Relaxed structures from a DFT study of N on O's site in a stack of amorphous Al2O3 between Ru(0001) electrodes

They can include metastable forms and reference structures, such as a clean host or a free molecule. Learned potentials proposed many of the starting structures, and made any amorphous part.

A periodic cell (Al56O84Ru75), relaxed in r2SCAN:
215
Lattice="9.7515 0 0 0.3751 9.7442 0 0.039 -0.5959 27.3026" pbc="T T T"
Ru 3.325 0.392 0.029
Ru 8.558 1.683 0.014
Ru 1.428 2.34 0.039
Ru 3.999 2.937 0.027
Ru 9.333 4.24 0.006
Ru 0.319 6.819 0.032
Ru 2.935 7.533 -0.001
Ru 5.503 8.192 0.039
Ru 5.937 1.007 0.06
Ru 2.13 4.973 0.057
Ru 8.164 3.188 2.049
Ru 6.305 5.146 2.036
Ru 7.434 0.587 2.079
Ru 0.293 1.229 2.061
Ru 2.922 1.9 2.122
Ru 5.539 2.562 2.089
Ru 1.017 3.828 2.134
Ru 3.668 4.48 2.102
Ru 8.927 5.79 2.083
Ru 1.795 6.454 2.082
Ru 4.412 7.072 2.071
Ru 7.054 7.741 2.052
Ru 9.679 8.383 2.061
Ru 2.539 9.046 2.053
Ru 5.169 9.679 2.075
Ru 3.287 0.381 4.223
Ru 5.927 1.041 4.227
Ru 8.553 1.682 4.218
Ru 4.051 2.978 4.229
Ru 6.674 3.632 4.213
Ru 9.281 4.28 4.231
Ru 2.17 4.926 4.23
Ru 4.808 5.585 4.215
Ru 7.416 6.231 4.227
Ru 0.277 6.883 4.222
Ru 2.927 7.546 4.206
Ru 5.549 8.173 4.219
Ru 8.18 8.83 4.219
Ru 1.046 9.476 4.234
Ru 1.426 2.316 4.252
Ru 4.784 -0.05 6.332
Ru 1.779 6.462 6.331
Ru 7.413 0.613 6.371
Ru 0.281 1.249 6.397
Ru 2.916 1.891 6.415
Ru 5.566 2.543 6.359
Ru 8.177 3.197 6.393
Ru 1.024 3.844 6.389
Ru 3.67 4.503 6.358
Ru 6.295 5.138 6.352
Ru 8.921 5.793 6.369
Ru 4.417 7.085 6.375
Ru 7.036 7.732 6.397
Ru 9.671 8.391 6.382
Ru 2.535 9.056 6.391
Ru 5.861 0.991 8.422
Ru 4.05 3.013 8.405
Ru 6.636 3.633 8.42
Ru 2.188 4.96 8.408
Ru 4.794 5.612 8.414
Ru 7.431 6.247 8.446
Ru 0.29 6.879 8.448
Ru 2.878 7.492 8.411
Ru 8.191 8.806 8.417
Ru 1.069 9.462 8.428
Ru 3.298 0.361 8.461
Ru 8.548 1.628 8.463
Ru 1.433 2.324 8.475
Ru 9.314 4.322 8.464
Ru 5.511 8.194 8.453
O 4.747 -0.045 9.986
O 6.2 3.459 10.323
O 8.604 1.189 10.525
Al 2.611 4.093 10.662
Al 7.819 7.299 10.851
O 1.505 2.546 10.976
Al 9.469 2.584 11.108
O 8.869 4.285 11.152
Al 7.046 4.519 11.377
O 7.268 8.869 11.425
Al 5.229 -0.022 11.724
O 6.569 6.213 11.667
O 3.923 3.704 11.859
Al 7.866 0.563 12.04
O 1.809 5.105 11.968
Al 9.855 5.318 12.245
O 9.089 6.901 12.178
O 6.288 1.282 12.392
Al 2.28 1.782 12.366
O 3.904 1.14 12.481
Al 5.247 2.71 12.678
O 9.088 2.088 12.801
O 6.781 3.73 12.937
O 4.902 8.52 12.872
Al 5.674 6.913 13.055
O 1.584 0.416 13.224
Al 3.056 4.615 13.237
O 4.248 5.977 13.447
O 9.018 9.389 13.387
O 2.207 2.935 13.674
O 9.422 4.65 13.844
Al 8.799 7.707 13.793
Al 3.575 9.424 13.797
Al 9.751 0.837 14.129
Al 8.151 3.306 14.107
O 7.067 7.323 14.218
O 4.624 3.303 14.394
O 2.353 5.2 14.803
O 2.915 8.135 14.791
O 0.317 7.163 14.934
Al 3.196 2.395 15.013
O 8.528 1.834 15.127
Al 0.638 5.394 15.187
Al 3.542 6.521 15.176
O 3.731 0.716 15.266
O 7.206 4.17 15.473
Al 5.466 4.349 15.596
O 0.608 0.205 15.727
O 5.232 6.119 15.737
Al 6.653 7.539 15.968
Al 1.492 8.184 16.051
O 2.159 2.523 16.425
O 8.039 8.748 16.386
Al 7.913 0.798 16.496
O 9.694 4.844 16.627
O 6.318 1.393 16.817
O 2.636 6.794 16.769
Al 8.034 4.765 16.925
Al 3.972 0.188 16.986
O 4.616 3.653 17.04
O 5.353 8.467 16.952
Al 1.077 1.261 17.201
O 7.452 6.479 17.278
O 2.24 -0.159 17.636
O 0.561 8.06 17.657
Al 3.056 3.151 17.815
O 9.126 1.336 17.87
Al 8.625 7.709 18.02
Al 5.798 2.459 18.051
O 7.009 3.934 18.119
O 4.182 1.496 18.328
Al 3.081 6.197 18.326
Al 5.763 7.75 18.532
O 4.862 6.215 18.567
O 2.538 4.594 18.751
O 1.851 2.185 18.868
Al 1.631 8.675 18.949
O 7.324 8.514 18.98
Al 5.871 4.905 19.089
O 9.508 3.796 19.163
O 6.898 1.537 19.541
Al 8.695 2.203 19.456
O 2.666 7.368 19.556
O 5.112 3.46 19.71
O 9.056 6.722 19.719
O 5.034 8.749 19.775
Al 1.404 3.735 19.914
Al 3.268 1.498 19.998
Al 6.211 -0.079 20.174
O 0.412 9.041 20.16
Al 8.706 5.032 20.267
O 6.802 5.697 20.311
O 2.368 0.068 20.527
Al 6.151 2.617 20.843
Al 3.638 8.172 20.834
O 7.794 3.49 20.885
O 2.654 2.91 21.034
Al 8.958 7.996 21.032
O 4.9 1.131 21.092
O 9.48 1.691 21.077
O 0.555 4.771 21.27
O 7.692 9.263 21.512
Al 0.795 0.268 21.554
Al 6.351 6.234 21.912
O 4.915 7.271 21.875
Al 8.419 2.533 22.327
O 8.007 6.772 22.337
O 2.594 7.986 22.322
O 6.49 2.392 22.566
O 9.907 8.74 22.596
Al 2.62 2.727 22.761
Al 5.006 0.925 22.932
O 1.653 1.26 22.983
Al 0.586 4.774 23.014
O 5.977 5.039 23.146
Al 7.956 -0.212 23.289
Al 4.118 7.718 23.441
O 4.194 2.425 23.46
O 9.024 3.746 23.515
O 3.776 -0.226 23.644
O 2.122 4.173 23.621
O 8.631 1.356 23.702
Al 1.46 7.731 23.671
O 6.259 0.154 23.824
O 0.412 6.308 23.845
Al 5.632 3.421 23.867
Al 8.478 6.707 24.065
Al 2.293 0.42 24.422
O 2.97 6.729 24.411
O 5.594 7.422 24.467
O 8.255 8.322 24.688
Al 5.92 5.76 24.903
Al 8.514 2.661 24.976
Al 2.872 5.071 25.041
O 1.549 8.943 24.959
O 6.769 3.006 25.142
O 4.616 4.559 25.095
O 7.639 5.691 25.173
Al 6.53 8.799 25.179
O 2.824 1.335 25.816
Ru 1.099 8.85 27.222
Ru 6.702 3.004 27.269
Ru 4.799 4.929 27.3
Ru 7.517 5.652 27.297
Ru 8.242 8.267 27.284

A periodic cell (Al56NO83Ru75), relaxed in HSE06:
215
Lattice="9.7515 0 0 0.3751 9.7442 0 0.039 -0.5959 27.3026" pbc="T T T"
Ru 9.335 4.22 0.05
Ru 4.748 5.479 0.039
Ru 7.512 6.236 0.035
Ru 2.937 7.518 0.015
Ru 5.497 8.201 0.026
Ru 8.217 8.861 0.004
Ru 3.319 0.413 0.076
Ru 5.969 0.997 0.1
Ru 8.555 1.685 0.054
Ru 1.461 2.322 0.097
Ru 3.995 2.918 0.073
Ru 2.142 4.97 0.106
Ru 0.333 6.786 0.065
Ru 6.319 5.139 2.046
Ru 7.068 7.734 2.045
Ru 7.447 0.573 2.089
Ru 0.302 1.218 2.079
Ru 2.943 1.885 2.139
Ru 5.559 2.555 2.103
Ru 8.182 3.178 2.062
Ru 3.683 4.469 2.114
Ru 8.945 5.776 2.092
Ru 1.813 6.449 2.079
Ru 4.429 7.064 2.059
Ru 9.694 8.371 2.071
Ru 2.552 9.036 2.062
Ru 5.185 9.667 2.073
Ru 1.03 3.821 2.151
Ru 3.3 0.37 4.205
Ru 5.948 1.032 4.206
Ru 8.575 1.668 4.2
Ru 1.451 2.303 4.242
Ru 4.072 2.966 4.217
Ru 6.693 3.621 4.188
Ru 9.297 4.279 4.219
Ru 2.19 4.914 4.214
Ru 4.825 5.588 4.201
Ru 7.44 6.227 4.214
Ru 0.293 6.869 4.205
Ru 2.962 7.532 4.183
Ru 5.569 8.154 4.196
Ru 8.198 8.815 4.197
Ru 1.067 9.469 4.22
Ru 4.803 -0.059 6.287
Ru 7.43 0.604 6.333
Ru 5.595 2.528 6.32
Ru 8.204 3.18 6.347
Ru 3.686 4.496 6.324
Ru 6.321 5.123 6.302
Ru 8.943 5.782 6.336
Ru 1.8 6.442 6.295
Ru 9.697 8.378 6.346
Ru 0.3 1.241 6.36
Ru 2.934 1.876 6.384
Ru 1.051 3.835 6.357
Ru 4.437 7.076 6.35
Ru 7.053 7.714 6.361
Ru 2.552 9.041 6.351
Ru 4.09 3.01 8.334
Ru 6.653 3.644 8.329
Ru 4.828 5.578 8.348
Ru 2.904 7.478 8.34
Ru 8.208 8.799 8.344
Ru 3.344 0.332 8.379
Ru 5.86 0.956 8.353
Ru 8.575 1.607 8.403
Ru 1.443 2.318 8.421
Ru 9.339 4.326 8.407
Ru 2.211 4.931 8.351
Ru 7.466 6.244 8.378
Ru 0.302 6.861 8.371
Ru 5.528 8.214 8.377
Ru 1.077 9.455 8.36
O 4.752 -0.07 9.913
O 6.146 3.637 10.176
O 8.634 1.2 10.445
Al 2.577 4.081 10.652
Al 7.8 7.278 10.849
O 1.522 2.525 10.979
Al 9.492 2.568 11.101
O 8.887 4.274 11.075
Al 7.052 4.529 11.334
O 7.274 8.872 11.336
Al 5.21 -0.032 11.683
O 6.554 6.215 11.657
O 3.905 3.668 11.791
Al 7.87 0.562 11.969
O 1.804 5.077 11.957
Al 9.852 5.295 12.228
O 9.075 6.874 12.153
O 6.286 1.291 12.254
Al 2.323 1.844 12.436
O 3.919 1.128 12.468
Al 5.234 2.691 12.646
O 9.068 2.052 12.752
O 6.815 3.683 12.838
O 4.912 8.538 12.873
Al 5.655 6.918 13.065
O 1.591 0.457 13.226
Al 3.085 4.577 13.249
O 9.008 9.367 13.312
O 4.221 5.986 13.413
Al 3.208 -0.256 13.844
O 2.309 2.952 13.762
O 9.408 4.608 13.806
Al 8.778 7.699 13.776
Al 9.738 0.809 14.083
Al 8.12 3.291 14.086
O 7.055 7.331 14.208
O 4.682 3.352 14.253
O 2.322 5.232 14.782
O 2.915 8.153 14.786
O 10.035 7.124 14.908
O 8.525 1.81 15.086
Al 3.325 2.549 15.248
Al 0.6 5.353 15.163
Al 3.524 6.531 15.159
O 3.707 0.765 15.337
O 7.166 4.182 15.408
Al 5.408 4.35 15.572
O 0.525 0.092 15.662
O 5.224 6.145 15.691
Al 6.604 7.534 15.969
Al 1.458 8.124 16.022
O 1.845 2.527 16.346
O 8.01 8.748 16.366
Al 7.893 0.797 16.476
O 9.619 4.84 16.604
O 6.357 1.444 16.827
N 4.271 3.484 16.788
O 2.617 6.807 16.761
Al 7.948 4.773 16.888
Al 3.955 0.155 17.038
Al 1.012 1.151 17.048
O 5.337 8.435 16.999
O 7.422 6.496 17.274
O 2.184 -0.143 17.63
Al 2.659 3.393 17.659
O 0.542 8.034 17.665
O 9.153 1.256 17.847
Al 5.532 2.51 17.877
O 6.839 3.977 18.024
Al 8.588 7.743 17.962
Al 3.049 6.263 18.345
O 4.333 1.215 18.45
O 4.814 6.191 18.555
Al 5.784 7.706 18.582
O 2.334 4.739 18.776
O 1.962 2.276 18.892
Al 1.613 8.69 18.939
O 7.343 8.533 18.972
Al 5.803 4.883 19.119
O 9.463 3.72 19.23
Al 8.772 2.066 19.44
O 2.687 7.443 19.589
O 7.062 1.506 19.703
O 5.089 3.393 19.7
O 9.047 6.705 19.775
O 5.113 8.63 19.911
Al 3.337 1.565 19.966
Al 1.396 3.733 19.99
Al 6.232 -0.069 20.187
O 0.442 9.078 20.186
Al 8.704 5.015 20.306
O 6.709 5.755 20.304
O 2.426 0.135 20.599
Al 6.202 2.61 20.834
Al 3.66 8.216 20.909
O 7.749 3.633 21.041
Al 8.979 8.005 21.025
O 4.946 1.125 21.124
O 9.516 1.728 21.123
O 2.675 2.95 21.087
O 0.551 4.766 21.32
O 7.716 9.217 21.531
Al 0.842 0.302 21.581
Al 6.348 6.24 21.935
O 4.93 7.288 22.053
Al 8.426 2.572 22.351
O 7.997 6.748 22.397
O 2.619 8.011 22.414
O 6.48 2.399 22.601
O 9.932 8.749 22.624
Al 2.639 2.746 22.797
Al 5.025 0.95 22.942
O 1.664 1.289 23.05
Al 0.594 4.787 23.057
O 5.969 5.074 23.222
Al 7.967 -0.216 23.269
O 4.204 2.441 23.519
O 9.055 3.744 23.587
Al 4.119 7.756 23.571
O 3.799 -0.193 23.738
O 8.612 1.363 23.718
O 2.14 4.198 23.669
Al 1.447 7.772 23.723
O 6.268 0.123 23.803
Al 5.653 3.425 23.887
O 0.425 6.323 23.898
Al 8.487 6.718 24.101
Al 2.303 0.445 24.473
O 2.96 6.768 24.55
O 8.27 8.336 24.73
O 5.53 7.458 24.778
Al 5.942 5.756 24.934
Al 8.507 2.653 24.99
O 1.551 8.974 25.029
Al 2.875 5.08 25.086
O 6.775 3.035 25.189
O 4.626 4.594 25.19
O 7.65 5.732 25.248
Al 6.579 8.876 25.22
O 2.84 1.331 25.892
Ru 6.724 3.005 27.297
Ru 1.119 8.859 27.263

A periodic cell (Al56O84Ru75), relaxed in HSE06:
215
Lattice="9.7515 0 0 0.3751 9.7442 0 0.039 -0.5959 27.3026" pbc="T T T"
Ru 9.334 4.221 0.044
Ru 4.757 5.486 0.028
Ru 7.508 6.238 0.032
Ru 2.947 7.523 0.033
Ru 8.214 8.862 0.012
Ru 3.328 0.403 0.074
Ru 5.96 0.992 0.101
Ru 8.557 1.68 0.056
Ru 1.461 2.321 0.092
Ru 3.996 2.917 0.071
Ru 2.143 4.975 0.101
Ru 0.333 6.789 0.071
Ru 5.498 8.208 0.056
Ru 6.318 5.14 2.045
Ru 7.449 0.577 2.091
Ru 0.303 1.22 2.079
Ru 2.941 1.891 2.142
Ru 5.555 2.556 2.101
Ru 8.181 3.178 2.062
Ru 3.684 4.469 2.115
Ru 8.943 5.776 2.094
Ru 1.812 6.45 2.085
Ru 4.429 7.062 2.071
Ru 7.068 7.734 2.058
Ru 9.692 8.371 2.074
Ru 2.551 9.039 2.066
Ru 5.184 9.67 2.082
Ru 1.029 3.822 2.151
Ru 3.295 0.373 4.207
Ru 5.949 1.038 4.211
Ru 8.573 1.669 4.205
Ru 1.449 2.305 4.245
Ru 4.071 2.967 4.219
Ru 6.691 3.622 4.191
Ru 9.294 4.277 4.22
Ru 2.189 4.915 4.217
Ru 4.823 5.585 4.205
Ru 7.438 6.227 4.216
Ru 0.291 6.868 4.207
Ru 2.956 7.536 4.19
Ru 5.567 8.156 4.205
Ru 8.195 8.82 4.202
Ru 1.066 9.47 4.223
Ru 4.8 -0.057 6.289
Ru 7.428 0.606 6.335
Ru 5.593 2.532 6.324
Ru 3.687 4.494 6.326
Ru 6.32 5.125 6.311
Ru 8.94 5.784 6.329
Ru 1.798 6.445 6.298
Ru 4.435 7.076 6.349
Ru 9.695 8.378 6.344
Ru 0.296 1.244 6.364
Ru 2.932 1.881 6.388
Ru 8.199 3.183 6.354
Ru 1.045 3.836 6.358
Ru 7.052 7.717 6.363
Ru 2.551 9.046 6.354
Ru 4.093 3.011 8.343
Ru 6.645 3.641 8.348
Ru 4.826 5.583 8.35
Ru 2.898 7.485 8.341
Ru 8.214 8.797 8.343
Ru 3.343 0.335 8.382
Ru 5.855 0.963 8.356
Ru 8.575 1.611 8.416
Ru 1.427 2.323 8.422
Ru 9.341 4.325 8.401
Ru 2.205 4.935 8.352
Ru 7.459 6.246 8.387
Ru 0.304 6.866 8.373
Ru 5.525 8.216 8.383
Ru 1.07 9.448 8.36
O 4.745 -0.058 9.931
O 6.105 3.579 10.214
O 8.589 1.182 10.48
Al 2.563 4.093 10.631
Al 7.763 7.284 10.817
O 1.48 2.533 10.951
Al 9.442 2.575 11.074
O 8.826 4.271 11.118
Al 6.998 4.519 11.339
O 7.242 8.858 11.402
Al 5.201 -0.034 11.679
O 6.531 6.211 11.667
O 3.866 3.681 11.85
O 1.766 5.096 11.946
Al 7.84 0.56 11.996
O 9.049 6.893 12.15
Al 9.808 5.308 12.212
O 6.253 1.287 12.315
Al 2.262 1.806 12.361
O 3.878 1.137 12.485
Al 5.199 2.692 12.676
O 9.05 2.08 12.768
O 4.867 8.522 12.846
O 6.74 3.709 12.892
Al 5.642 6.918 13.052
O 1.563 0.436 13.221
Al 3.013 4.621 13.22
O 4.217 5.975 13.439
O 8.993 9.39 13.354
O 2.18 2.943 13.684
O 9.38 4.648 13.814
Al 8.764 7.708 13.757
Al 3.55 9.431 13.788
Al 9.722 0.833 14.111
Al 8.116 3.299 14.074
O 7.034 7.344 14.216
O 4.6 3.295 14.393
O 2.311 5.219 14.783
O 2.887 8.138 14.785
O 10.027 7.167 14.914
Al 3.173 2.391 15.015
O 8.511 1.834 15.104
Al 0.594 5.396 15.154
Al 3.512 6.522 15.168
O 3.709 0.712 15.269
O 7.173 4.17 15.447
Al 5.436 4.35 15.592
O 0.579 0.203 15.726
O 5.202 6.121 15.728
Al 6.637 7.556 15.971
Al 1.458 8.177 16.037
O 2.158 2.512 16.443
O 8.021 8.763 16.401
Al 7.917 0.813 16.498
O 9.658 4.84 16.593
O 6.334 1.419 16.827
O 2.627 6.798 16.775
Al 8.002 4.775 16.895
Al 3.943 0.193 16.993
O 4.607 3.649 17.043
O 5.335 8.479 16.965
Al 1.067 1.254 17.203
O 7.441 6.489 17.262
O 2.221 -0.153 17.653
O 0.545 8.051 17.659
Al 3.058 3.145 17.832
O 9.13 1.348 17.877
Al 8.602 7.721 18.01
Al 5.797 2.47 18.06
O 7.008 3.954 18.119
O 4.184 1.489 18.337
Al 3.092 6.2 18.33
Al 5.746 7.768 18.545
O 4.874 6.218 18.582
O 2.549 4.597 18.763
O 1.869 2.189 18.896
Al 1.625 8.651 18.946
O 7.312 8.512 18.985
Al 5.884 4.91 19.113
O 9.528 3.799 19.181
Al 8.705 2.211 19.476
O 6.91 1.533 19.554
O 2.689 7.377 19.568
O 5.129 3.452 19.71
O 9.044 6.726 19.742
O 5.043 8.743 19.817
Al 1.419 3.735 19.936
Al 3.275 1.501 20.021
Al 6.223 -0.079 20.191
O 0.442 9.034 20.18
Al 8.719 5.029 20.28
O 6.798 5.68 20.36
O 2.394 0.076 20.588
Al 6.164 2.611 20.853
O 7.812 3.476 20.883
Al 3.646 8.177 20.88
O 4.918 1.139 21.113
O 9.492 1.69 21.097
O 2.665 2.916 21.061
Al 8.977 8 21.051
O 0.56 4.773 21.293
O 7.72 9.266 21.512
Al 0.809 0.275 21.577
Al 6.366 6.247 21.953
O 4.945 7.301 21.951
Al 8.428 2.538 22.345
O 8.011 6.793 22.38
O 2.615 7.965 22.37
O 6.495 2.427 22.583
O 9.925 8.749 22.616
Al 2.627 2.736 22.79
Al 5.001 0.936 22.953
O 1.662 1.272 23.025
Al 0.593 4.784 23.038
O 5.984 5.074 23.207
Al 7.969 -0.208 23.294
O 4.205 2.442 23.486
O 9.034 3.751 23.532
Al 4.131 7.73 23.512
O 2.132 4.186 23.648
O 3.779 -0.211 23.686
O 8.622 1.367 23.721
Al 1.474 7.739 23.715
O 6.263 0.138 23.802
Al 5.644 3.438 23.898
O 0.419 6.318 23.87
Al 8.489 6.729 24.105
Al 2.295 0.429 24.468
O 2.975 6.74 24.481
O 5.569 7.447 24.627
O 8.267 8.346 24.72
Al 8.513 2.676 24.997
Al 5.941 5.763 24.959
O 1.556 8.948 25
Al 2.875 5.072 25.086
O 6.777 3.029 25.174
O 4.627 4.577 25.153
O 7.658 5.725 25.229
Al 6.557 8.855 25.215
O 2.84 1.321 25.873
Ru 6.725 3.006 27.296
Ru 1.115 8.853 27.273
